Relaxed structures from a DFT study of HfF4 adsorbed on amorphous SiO2 with 4.1 Si-CH3 per nm²

They can include metastable forms and reference structures, such as a clean host or a free molecule. Learned potentials proposed many of the starting structures, and made any amorphous part.

A slab (C6F4H24HfO54Si29), relaxed in r2SCAN+rVV10 with the first 34 atoms held:
118
Lattice="12.0481 0 0 -0.1842 12.0409 0 0 0 32" pbc="T T F"
H 6.495 8.504 5
H 1.397 2.37 5.221
H 5.891 4.253 5.189
H 11.44 11.547 5.236
O 0.269 11.591 5.618
O 0.771 2.226 5.933
O 8.161 3.645 6.092
H 10.633 4.226 6.212
Si 6.606 3.958 6.436
Si 6.571 8.685 6.449
Si 0.771 0.764 6.654
O 7.192 10.182 6.744
H 2.94 4.14 6.884
Si 9.444 3.98 7.027
O 5.941 2.668 7.147
O 7.549 7.546 7.092
O 5.076 8.57 7.086
O 2.237 0.405 7.21
O 6.488 5.182 7.481
O 9.145 0.083 7.704
O 11.695 0.874 7.784
O 9.067 5.368 7.81
O 3.884 10.753 7.875
O 9.703 2.679 7.951
Si 7.654 6.183 7.968
Si 7.948 10.878 8
Si 3.326 0.06 8.346
Si 10.2 1.178 8.301
Si 4.285 9.267 8.312
O 8.806 9.659 8.647
O 2.967 8.441 8.835
O 6.863 11.426 9.101
O 5.329 9.28 9.562
O 2.308 11.819 9.685
Si 2.998 4.308 8.337
O 3.016 5.902 8.495
O 4.475 1.158 8.656
Si 5.356 2.515 8.667
O 4.363 3.736 8.986
O 1.769 3.644 9.165
O 7.327 6.445 9.527
Si 2.846 7.035 9.602
O 6.513 2.619 9.817
O 10.333 1.089 9.899
Si 9.219 9.472 10.205
O 1.412 6.82 10.329
O 10.699 10.019 10.453
O 11.701 3.276 10.584
O 4.126 7.061 10.614
Si 1.273 3.348 10.683
O 9.046 7.959 10.709
Si 7.124 11.468 10.704
O 9.019 3.149 10.823
Si 10.44 2.331 10.936
Si 5.004 8.401 10.927
O 7.957 0.844 11.04
Si 7.579 2.407 11.021
Si 7.715 7.066 10.963
Si 1.986 0.33 11.111
O 8.189 10.34 11.096
O 1.958 1.957 11.192
O 0.292 11.879 11.304
O 6.442 7.948 11.509
O 1.645 4.602 11.674
Si 11.461 10.612 11.746
Si 1.157 6.158 11.799
O 5.902 11.293 11.758
O 4.091 9.284 11.935
O 8.069 5.966 12.067
O 0.392 9.403 12.193
O 2.713 11.619 12.22
O 10.726 1.761 12.408
O 11.706 6.217 12.425
O 7.059 2.691 12.541
O 1.946 7.2 12.787
Si 3.345 10.318 12.93
O 10.42 11.178 12.868
H 10.411 4.318 13.143
H 8.956 3.421 13.284
Si 1.169 8.546 13.328
Si 6.003 11.204 13.396
Si 10.332 0.637 13.51
Si 8.57 5.818 13.625
C 9.502 4.228 13.738
H 6.957 9.02 13.719
O 8.747 0.914 13.817
F 3.928 1.905 13.794
H 8.233 10.229 13.754
Si 7.401 1.83 13.91
O 2.314 9.528 13.883
O 4.479 10.894 13.944
O 6.235 0.677 14.017
Si 11.317 6.65 13.994
O 9.72 6.943 13.996
C 7.212 10.021 14.068
H 6.29 5.397 14.432
O 0.039 8.055 14.364
H 6.742 7.087 14.625
C 7.106 6.062 14.719
H 9.787 3.955 14.752
H -0.011 4.403 14.817
H 0.335 0.68 14.854
C 11.317 0.821 15.041
C -0.077 5.416 15.209
H 7.148 10.049 15.157
Hf 4.249 0.798 15.351
H 11.176 1.808 15.486
C 7.196 2.75 15.482
H 6.22 3.242 15.516
H 0.929 5.729 15.496
F 2.375 11.982 15.532
H 7.949 3.499 15.697
H 11.018 0.074 15.78
H 7.337 5.894 15.772
H 11.37 5.394 16.12
H 7.213 2.008 16.286
F 5.345 11.847 16.425
F 4.101 2.237 16.584

A slab (C6F4H24HfO54Si29), relaxed in r2SCAN+rVV10 with the first 34 atoms held:
118
Lattice="12.0481 0 0 -0.1842 12.0409 0 0 0 32" pbc="T T F"
H 6.495 8.504 5
H 1.397 2.37 5.221
H 5.891 4.253 5.189
H 11.44 11.547 5.236
O 0.269 11.591 5.618
O 0.771 2.226 5.933
O 8.161 3.645 6.092
H 10.633 4.226 6.212
Si 6.606 3.958 6.436
Si 6.571 8.685 6.449
Si 0.771 0.764 6.654
O 7.192 10.182 6.744
H 2.94 4.14 6.884
Si 9.444 3.98 7.027
O 5.941 2.668 7.147
O 7.549 7.546 7.092
O 5.076 8.57 7.086
O 2.237 0.405 7.21
O 6.488 5.182 7.481
O 9.145 0.083 7.704
O 11.695 0.874 7.784
O 9.067 5.368 7.81
O 3.884 10.753 7.875
O 9.703 2.679 7.951
Si 7.654 6.183 7.968
Si 7.948 10.878 8
Si 3.326 0.06 8.346
Si 10.2 1.178 8.301
Si 4.285 9.267 8.312
O 8.806 9.659 8.647
O 2.967 8.441 8.835
O 6.863 11.426 9.101
O 5.329 9.28 9.562
O 2.308 11.819 9.685
Si 2.99 4.306 8.335
O 2.987 5.901 8.478
O 4.47 1.163 8.659
Si 5.354 2.52 8.666
O 4.358 3.742 8.984
O 1.767 3.638 9.169
O 7.34 6.453 9.53
Si 2.848 7.03 9.594
O 6.51 2.632 9.812
O 10.326 1.082 9.902
Si 9.232 9.489 10.203
O 1.423 6.821 10.343
O 10.711 10.052 10.447
O 11.704 3.265 10.589
O 4.15 7.027 10.578
Si 1.273 3.347 10.688
O 9.056 7.977 10.713
Si 7.099 11.447 10.711
O 9.011 3.133 10.822
Si 10.434 2.326 10.941
Si 4.999 8.384 10.908
Si 7.56 2.412 11.031
Si 7.724 7.082 10.967
Si 2.026 0.334 11.124
O 7.887 0.838 11.077
O 8.209 10.359 11.09
O 1.978 1.963 11.207
O 0.349 11.859 11.374
O 6.438 7.955 11.509
O 1.653 4.601 11.68
O 5.88 11.176 11.749
Si 1.173 6.163 11.814
Si 11.459 10.616 11.764
O 3.997 9.242 11.853
O 8.085 5.994 12.08
O 0.344 9.37 12.207
O 2.829 11.676 12.216
O 10.725 1.762 12.413
O 7.046 2.741 12.539
O 11.73 6.213 12.458
O 1.964 7.215 12.794
Si 3.376 10.312 12.882
O 10.409 11.195 12.871
H 10.404 4.303 13.203
H 8.914 3.451 13.308
Si 1.168 8.55 13.333
Si 6.027 11.191 13.401
Si 10.306 0.652 13.522
Si 8.577 5.845 13.643
H 8.308 10.286 13.654
O 8.732 0.957 13.832
C 9.477 4.24 13.773
H 7.062 9.054 13.771
O 6.18 0.679 13.873
Si 7.332 1.813 13.892
O 2.287 9.596 13.851
Si 11.334 6.649 14.024
O 9.742 6.958 14.014
O 4.555 10.659 13.957
C 7.319 10.077 14.054
O 0.076 8.046 14.402
H 6.313 5.409 14.473
H 6.718 7.113 14.621
C 7.114 6.102 14.736
H 0.324 0.695 14.846
H 9.724 3.961 14.796
H -0.059 4.392 14.871
C 11.305 0.822 15.048
H 7.348 10.144 15.143
C -0.079 5.414 15.245
H 11.16 1.801 15.509
C 7.092 2.712 15.471
H 6.091 3.147 15.489
H 0.942 5.699 15.508
F 2.533 11.844 15.462
H 7.81 3.491 15.703
H 11.02 0.064 15.78
H 7.357 5.964 15.791
F 3.926 8.732 15.991
H 11.384 5.431 16.167
Hf 3.822 10.627 16.206
H 7.127 1.958 16.262
F 5.557 11.373 16.473
F 3.185 10.67 17.988

A slab (C6F4H24HfO54Si29), relaxed in r2SCAN+rVV10 with the first 34 atoms held:
118
Lattice="12.0481 0 0 -0.1842 12.0409 0 0 0 32" pbc="T T F"
H 6.495 8.504 5
H 1.397 2.37 5.221
H 5.891 4.253 5.189
H 11.44 11.547 5.236
O 0.269 11.591 5.618
O 0.771 2.226 5.933
O 8.161 3.645 6.092
H 10.633 4.226 6.212
Si 6.606 3.958 6.436
Si 6.571 8.685 6.449
Si 0.771 0.764 6.654
O 7.192 10.182 6.744
H 2.94 4.14 6.884
Si 9.444 3.98 7.027
O 5.941 2.668 7.147
O 7.549 7.546 7.092
O 5.076 8.57 7.086
O 2.237 0.405 7.21
O 6.488 5.182 7.481
O 9.145 0.083 7.704
O 11.695 0.874 7.784
O 9.067 5.368 7.81
O 3.884 10.753 7.875
O 9.703 2.679 7.951
Si 7.654 6.183 7.968
Si 7.948 10.878 8
Si 3.326 0.06 8.346
Si 10.2 1.178 8.301
Si 4.285 9.267 8.312
O 8.806 9.659 8.647
O 2.967 8.441 8.835
O 6.863 11.426 9.101
O 5.329 9.28 9.562
O 2.308 11.819 9.685
Si 2.988 4.309 8.333
O 2.987 5.903 8.476
O 4.469 1.163 8.66
Si 5.353 2.521 8.667
O 4.352 3.74 8.984
O 1.757 3.649 9.163
O 7.323 6.454 9.526
Si 2.843 7.031 9.593
O 6.5 2.628 9.823
O 10.316 1.081 9.902
Si 9.223 9.475 10.206
O 1.413 6.827 10.334
O 10.714 10.003 10.461
O 11.69 3.266 10.58
O 4.139 7.026 10.584
Si 1.258 3.358 10.679
O 9.031 7.967 10.715
Si 7.101 11.446 10.712
O 9.002 3.132 10.828
Si 10.424 2.325 10.941
Si 4.982 8.387 10.907
Si 7.554 2.407 11.041
Si 7.696 7.077 10.969
Si 1.992 0.35 11.104
O 7.891 0.836 11.074
O 8.214 10.361 11.093
O 1.97 1.977 11.196
O 0.299 11.902 11.3
O 6.418 7.962 11.513
O 1.629 4.608 11.677
Si 11.469 10.632 11.741
Si 1.153 6.17 11.803
O 3.942 9.274 11.791
O 5.883 11.183 11.754
O 8.05 5.979 12.073
O 0.455 9.459 12.181
O 2.742 11.681 12.238
O 10.724 1.762 12.412
O 11.705 6.241 12.432
O 7.044 2.716 12.555
O 1.947 7.215 12.789
Si 3.363 10.33 12.847
O 10.431 11.189 12.867
H 10.403 4.323 13.178
H 8.93 3.443 13.321
Si 1.168 8.556 13.314
Si 6.018 11.175 13.41
Si 10.318 0.645 13.519
Si 8.552 5.84 13.635
H 8.283 10.25 13.733
O 8.745 0.936 13.834
C 9.486 4.251 13.764
H 7.017 9.023 13.796
O 6.202 0.652 13.922
Si 7.346 1.794 13.908
O 2.331 9.556 13.887
O 4.529 10.669 13.922
Si 11.298 6.685 13.995
O 9.705 6.976 13.981
C 7.277 10.041 14.089
O 0.025 8.102 14.341
H 6.321 5.339 14.497
H 6.646 7.053 14.608
C 7.097 6.067 14.736
H 0.341 0.68 14.835
H 9.754 3.989 14.786
F 4.501 8.134 14.78
H -0.025 4.462 14.866
C 11.325 0.815 15.041
C 11.954 5.482 15.237
H 7.259 10.095 15.18
H 11.189 1.797 15.499
C 7.135 2.705 15.485
H 6.122 3.108 15.535
H 0.906 5.81 15.529
H 7.835 3.511 15.675
H 11.039 0.06 15.776
H 7.357 5.958 15.791
Hf 3.729 9.559 15.869
F 2.772 11.236 15.962
H 11.343 5.478 16.142
H 7.228 1.97 16.288
F 2.571 8.469 16.905
F 5.263 9.978 16.911

A slab (C6F4H24HfO54Si29), relaxed in r2SCAN+rVV10 with the first 34 atoms held:
118
Lattice="12.0481 0 0 -0.1842 12.0409 0 0 0 32" pbc="T T F"
H 6.495 8.504 5
H 1.397 2.37 5.221
H 5.891 4.253 5.189
H 11.44 11.547 5.236
O 0.269 11.591 5.618
O 0.771 2.226 5.933
O 8.161 3.645 6.092
H 10.633 4.226 6.212
Si 6.606 3.958 6.436
Si 6.571 8.685 6.449
Si 0.771 0.764 6.654
O 7.192 10.182 6.744
H 2.94 4.14 6.884
Si 9.444 3.98 7.027
O 5.941 2.668 7.147
O 7.549 7.546 7.092
O 5.076 8.57 7.086
O 2.237 0.405 7.21
O 6.488 5.182 7.481
O 9.145 0.083 7.704
O 11.695 0.874 7.784
O 9.067 5.368 7.81
O 3.884 10.753 7.875
O 9.703 2.679 7.951
Si 7.654 6.183 7.968
Si 7.948 10.878 8
Si 3.326 0.06 8.346
Si 10.2 1.178 8.301
Si 4.285 9.267 8.312
O 8.806 9.659 8.647
O 2.967 8.441 8.835
O 6.863 11.426 9.101
O 5.329 9.28 9.562
O 2.308 11.819 9.685
Si 2.989 4.307 8.335
O 2.986 5.902 8.481
O 4.47 1.163 8.66
Si 5.353 2.521 8.665
O 4.358 3.743 8.983
O 1.768 3.637 9.17
O 7.345 6.453 9.531
Si 2.849 7.031 9.597
O 6.511 2.635 9.809
O 10.327 1.083 9.903
Si 9.236 9.492 10.203
O 1.424 6.822 10.347
O 10.714 10.059 10.444
O 11.707 3.264 10.594
O 4.152 7.029 10.58
Si 1.277 3.347 10.69
O 9.059 7.981 10.714
Si 7.1 11.449 10.71
O 9.013 3.136 10.817
Si 10.435 2.328 10.941
Si 5.002 8.386 10.91
Si 7.561 2.419 11.028
Si 7.728 7.085 10.967
Si 2.032 0.333 11.127
O 7.881 0.843 11.079
O 8.215 10.366 11.089
O 1.983 1.964 11.207
O 0.356 11.859 11.385
O 6.441 7.956 11.509
O 1.659 4.602 11.681
O 5.882 11.168 11.745
Si 1.177 6.164 11.818
Si 11.457 10.619 11.766
O 4.004 9.241 11.862
O 8.091 5.998 12.082
O 0.333 9.367 12.212
O 2.841 11.678 12.213
O 10.717 1.767 12.415
O 7.049 2.757 12.534
O 11.736 6.209 12.468
O 1.967 7.219 12.796
Si 3.381 10.315 12.887
O 10.404 11.2 12.869
H 10.408 4.304 13.231
H 8.917 3.452 13.328
Si 1.169 8.553 13.335
Si 6.027 11.198 13.396
Si 10.297 0.656 13.521
Si 8.581 5.853 13.645
H 8.31 10.289 13.643
O 6.168 0.693 13.845
O 8.723 0.963 13.833
C 9.475 4.246 13.792
H 7.058 9.068 13.795
O 2.283 9.604 13.847
Si 7.324 1.823 13.884
Si 11.339 6.652 14.032
O 9.748 6.965 14.015
O 4.56 10.663 13.965
C 7.324 10.093 14.056
O 0.083 8.047 14.409
H 6.311 5.44 14.48
H 6.738 7.141 14.62
C 7.12 6.125 14.738
H 0.313 0.689 14.847
H 9.712 3.975 14.819
H -0.06 4.396 14.889
C 11.295 0.823 15.048
H 7.363 10.181 15.143
C -0.08 5.419 15.259
F 2.558 11.963 15.369
H 11.157 1.804 15.506
C 7.069 2.715 15.465
H 6.065 3.144 15.474
H 0.94 5.704 15.525
H 7.78 3.499 15.702
H 11.004 0.069 15.782
H 7.365 5.99 15.793
H 11.379 5.438 16.178
F 3.812 8.903 16.158
Hf 3.833 10.807 16.219
H 7.103 1.96 16.255
F 5.611 11.474 16.426
F 3.228 11.065 17.994
